Relaxed structures from a DFT study of P2 adsorbed on Si-terminated tetragonal MoSi2(112)

They can include metastable forms and reference structures, such as a clean host or a free molecule. Learned potentials proposed many of the starting structures, and made any amorphous part.

A slab (Mo24P2Si60), relaxed in rev-vdW-DF2 with the first 48 atoms held:
86
Lattice="12.8556 0 0 -3.222 9.6417 0 0 0 22.5" pbc="T T F"
Si 3.178 3.18 6
Si 9.606 3.18 6
Si -0.039 6.394 6
Si 6.389 6.394 6
Si 3.172 9.608 6
Si 9.6 9.608 6
Si 5.609 2.397 6.673
Si 12.036 2.397 6.673
Si 2.392 5.611 6.673
Si 8.82 5.611 6.673
Si -0.825 8.825 6.673
Si 5.603 8.825 6.673
Mo 1.581 1.583 7.321
Mo 8.009 1.583 7.321
Mo 4.793 4.797 7.321
Mo 11.22 4.797 7.321
Mo 1.576 8.011 7.321
Mo 8.004 8.011 7.321
Si 3.982 0.769 7.968
Si 10.41 0.769 7.968
Si 0.765 3.983 7.968
Si 7.193 3.983 7.968
Si 3.977 7.197 7.968
Si 10.404 7.197 7.968
Si 3.196 3.199 8.641
Si 9.624 3.199 8.641
Si -0.02 6.413 8.641
Si 6.407 6.413 8.641
Si 3.191 9.627 8.641
Si 9.619 9.627 8.641
Mo 5.597 2.385 9.289
Mo 12.024 2.385 9.289
Mo 2.38 5.599 9.289
Mo 8.808 5.599 9.289
Mo -0.836 8.813 9.289
Mo 5.591 8.813 9.289
Si 1.57 1.571 9.937
Si 7.997 1.571 9.937
Si 4.781 4.785 9.937
Si 11.209 4.785 9.937
Si 1.564 7.999 9.937
Si 7.992 7.999 9.937
Si 4 0.787 10.609
Si 10.428 0.787 10.609
Si 0.784 4.001 10.609
Si 7.212 4.001 10.609
Si 3.995 7.215 10.609
Si 10.423 7.215 10.609
Mo 3.188 3.193 11.268
Mo 9.613 3.192 11.256
Mo -0.018 6.407 11.276
Mo 6.403 6.407 11.286
Mo 3.181 9.619 11.264
Mo 9.603 9.608 11.268
Si 5.61 2.399 11.843
Si 12.055 2.391 11.854
Si 2.38 5.614 11.851
Si 8.843 5.603 11.869
Si -0.854 8.845 11.908
Si 5.612 8.821 11.853
Si 1.611 8.018 12.612
Si 7.991 1.596 12.71
Si 4.785 4.779 12.694
Si 11.21 4.788 12.663
Si 8.001 8.02 12.718
Si 1.562 1.557 12.808
Mo 4.031 0.814 13.172
Mo 10.422 0.816 13.157
Mo 0.803 4.035 13.172
Mo 7.229 4.018 13.178
Mo -2.376 7.202 13.192
Mo 3.999 7.248 13.185
Si 12.73 0.12 13.888
Si 3.185 3.149 13.87
Si 9.581 3.236 13.859
Si -0.018 6.35 13.879
Si 6.285 6.433 13.871
Si 3.129 9.629 13.861
Si 5.655 2.475 14.321
Si 11.938 2.612 14.345
Si 2.595 5.513 14.332
Si 5.476 9.101 14.334
Si 8.537 5.929 14.368
Si -0.402 8.642 14.438
P 10.356 6.273 15.616
P -2.41 8.505 15.573

A slab (Mo24P2Si60), relaxed in rev-vdW-DF2 with the first 48 atoms held:
86
Lattice="12.8556 0 0 -3.222 9.6417 0 0 0 22.5" pbc="T T F"
Si 3.178 3.18 6
Si 9.606 3.18 6
Si -0.039 6.394 6
Si 6.389 6.394 6
Si 3.172 9.608 6
Si 9.6 9.608 6
Si 5.609 2.397 6.673
Si 12.036 2.397 6.673
Si 2.392 5.611 6.673
Si 8.82 5.611 6.673
Si -0.825 8.825 6.673
Si 5.603 8.825 6.673
Mo 1.581 1.583 7.321
Mo 8.009 1.583 7.321
Mo 4.793 4.797 7.321
Mo 11.22 4.797 7.321
Mo 1.576 8.011 7.321
Mo 8.004 8.011 7.321
Si 3.982 0.769 7.968
Si 10.41 0.769 7.968
Si 0.765 3.983 7.968
Si 7.193 3.983 7.968
Si 3.977 7.197 7.968
Si 10.404 7.197 7.968
Si 3.196 3.199 8.641
Si 9.624 3.199 8.641
Si -0.02 6.413 8.641
Si 6.407 6.413 8.641
Si 3.191 9.627 8.641
Si 9.619 9.627 8.641
Mo 5.597 2.385 9.289
Mo 12.024 2.385 9.289
Mo 2.38 5.599 9.289
Mo 8.808 5.599 9.289
Mo -0.836 8.813 9.289
Mo 5.591 8.813 9.289
Si 1.57 1.571 9.937
Si 7.997 1.571 9.937
Si 4.781 4.785 9.937
Si 11.209 4.785 9.937
Si 1.564 7.999 9.937
Si 7.992 7.999 9.937
Si 4 0.787 10.609
Si 10.428 0.787 10.609
Si 0.784 4.001 10.609
Si 7.212 4.001 10.609
Si 3.995 7.215 10.609
Si 10.423 7.215 10.609
Mo 3.187 3.192 11.264
Mo 9.608 3.18 11.268
Mo -0.028 6.407 11.268
Mo 6.396 6.406 11.256
Mo 3.186 9.62 11.286
Mo 9.621 9.62 11.276
Si 2.393 5.613 11.843
Si 5.617 2.393 11.853
Si 12.007 2.417 11.908
Si 8.838 5.605 11.853
Si -0.836 8.828 11.851
Si 5.626 8.817 11.869
Si 1.616 1.59 12.612
Si 8.005 1.592 12.718
Si 4.774 4.811 12.71
Si 1.568 7.992 12.694
Si 7.994 8.002 12.663
Si 11.201 4.771 12.808
Mo 4.005 0.821 13.185
Mo 10.485 0.774 13.192
Mo 0.814 4.027 13.172
Mo 7.206 4.029 13.156
Mo -2.414 7.249 13.172
Mo 4.012 7.232 13.178
Si 6.29 0.005 13.87
Si 3.134 3.201 13.861
Si 9.513 3.333 13.888
Si -0.032 6.363 13.87
Si 6.365 6.449 13.859
Si 9.62 9.564 13.88
Si 5.481 2.675 14.333
Si 2.437 5.691 14.321
Si 8.722 5.825 14.345
Si -0.623 8.728 14.332
Si -0.397 2.214 14.438
Si 5.32 9.143 14.369
P 10.451 2.078 15.573
P 7.139 9.488 15.617

A slab (Mo24P2Si60), relaxed in rev-vdW-DF2 with the first 48 atoms held:
86
Lattice="12.8556 0 0 -3.222 9.6417 0 0 0 22.5" pbc="T T F"
Si 3.178 3.18 6
Si 9.606 3.18 6
Si -0.039 6.394 6
Si 6.389 6.394 6
Si 3.172 9.608 6
Si 9.6 9.608 6
Si 5.609 2.397 6.673
Si 12.036 2.397 6.673
Si 2.392 5.611 6.673
Si 8.82 5.611 6.673
Si -0.825 8.825 6.673
Si 5.603 8.825 6.673
Mo 1.581 1.583 7.321
Mo 8.009 1.583 7.321
Mo 4.793 4.797 7.321
Mo 11.22 4.797 7.321
Mo 1.576 8.011 7.321
Mo 8.004 8.011 7.321
Si 3.982 0.769 7.968
Si 10.41 0.769 7.968
Si 0.765 3.983 7.968
Si 7.193 3.983 7.968
Si 3.977 7.197 7.968
Si 10.404 7.197 7.968
Si 3.196 3.199 8.641
Si 9.624 3.199 8.641
Si -0.02 6.413 8.641
Si 6.407 6.413 8.641
Si 3.191 9.627 8.641
Si 9.619 9.627 8.641
Mo 5.597 2.385 9.289
Mo 12.024 2.385 9.289
Mo 2.38 5.599 9.289
Mo 8.808 5.599 9.289
Mo -0.836 8.813 9.289
Mo 5.591 8.813 9.289
Si 1.57 1.571 9.937
Si 7.997 1.571 9.937
Si 4.781 4.785 9.937
Si 11.209 4.785 9.937
Si 1.564 7.999 9.937
Si 7.992 7.999 9.937
Si 4 0.787 10.609
Si 10.428 0.787 10.609
Si 0.784 4.001 10.609
Si 7.212 4.001 10.609
Si 3.995 7.215 10.609
Si 10.423 7.215 10.609
Mo -0.032 6.405 11.247
Mo 3.18 3.188 11.257
Mo 9.625 3.198 11.316
Mo 6.404 6.414 11.285
Mo 3.178 9.617 11.262
Mo 9.607 9.61 11.287
Si 5.592 2.393 11.842
Si 2.394 5.628 11.842
Si -0.818 8.811 11.844
Si 12.04 2.388 11.863
Si 8.833 5.601 11.887
Si 5.613 8.817 11.855
Si 7.945 1.565 12.645
Si -1.602 4.83 12.574
Si 1.562 1.595 12.731
Si 4.75 4.796 12.709
Si 1.556 8.022 12.747
Si 7.995 8.019 12.736
Mo 0.805 4.034 13.15
Mo 7.201 4.016 13.143
Mo 4.021 0.821 13.176
Mo 10.45 0.824 13.199
Mo -2.382 7.203 13.211
Mo 4.002 7.245 13.175
Si -0.051 6.421 13.838
Si 6.335 0.01 13.873
Si 12.779 0.002 13.901
Si 3.133 3.224 13.858
Si 6.265 6.425 13.871
Si 9.358 3.032 13.967
Si 5.505 2.637 14.327
Si 2.315 5.784 14.327
Si -0.938 9.098 14.301
Si 5.443 9.137 14.322
Si -0.905 2.715 14.383
Si 8.504 5.905 14.352
P 10.243 6.057 15.711
P 10.435 3.784 15.781
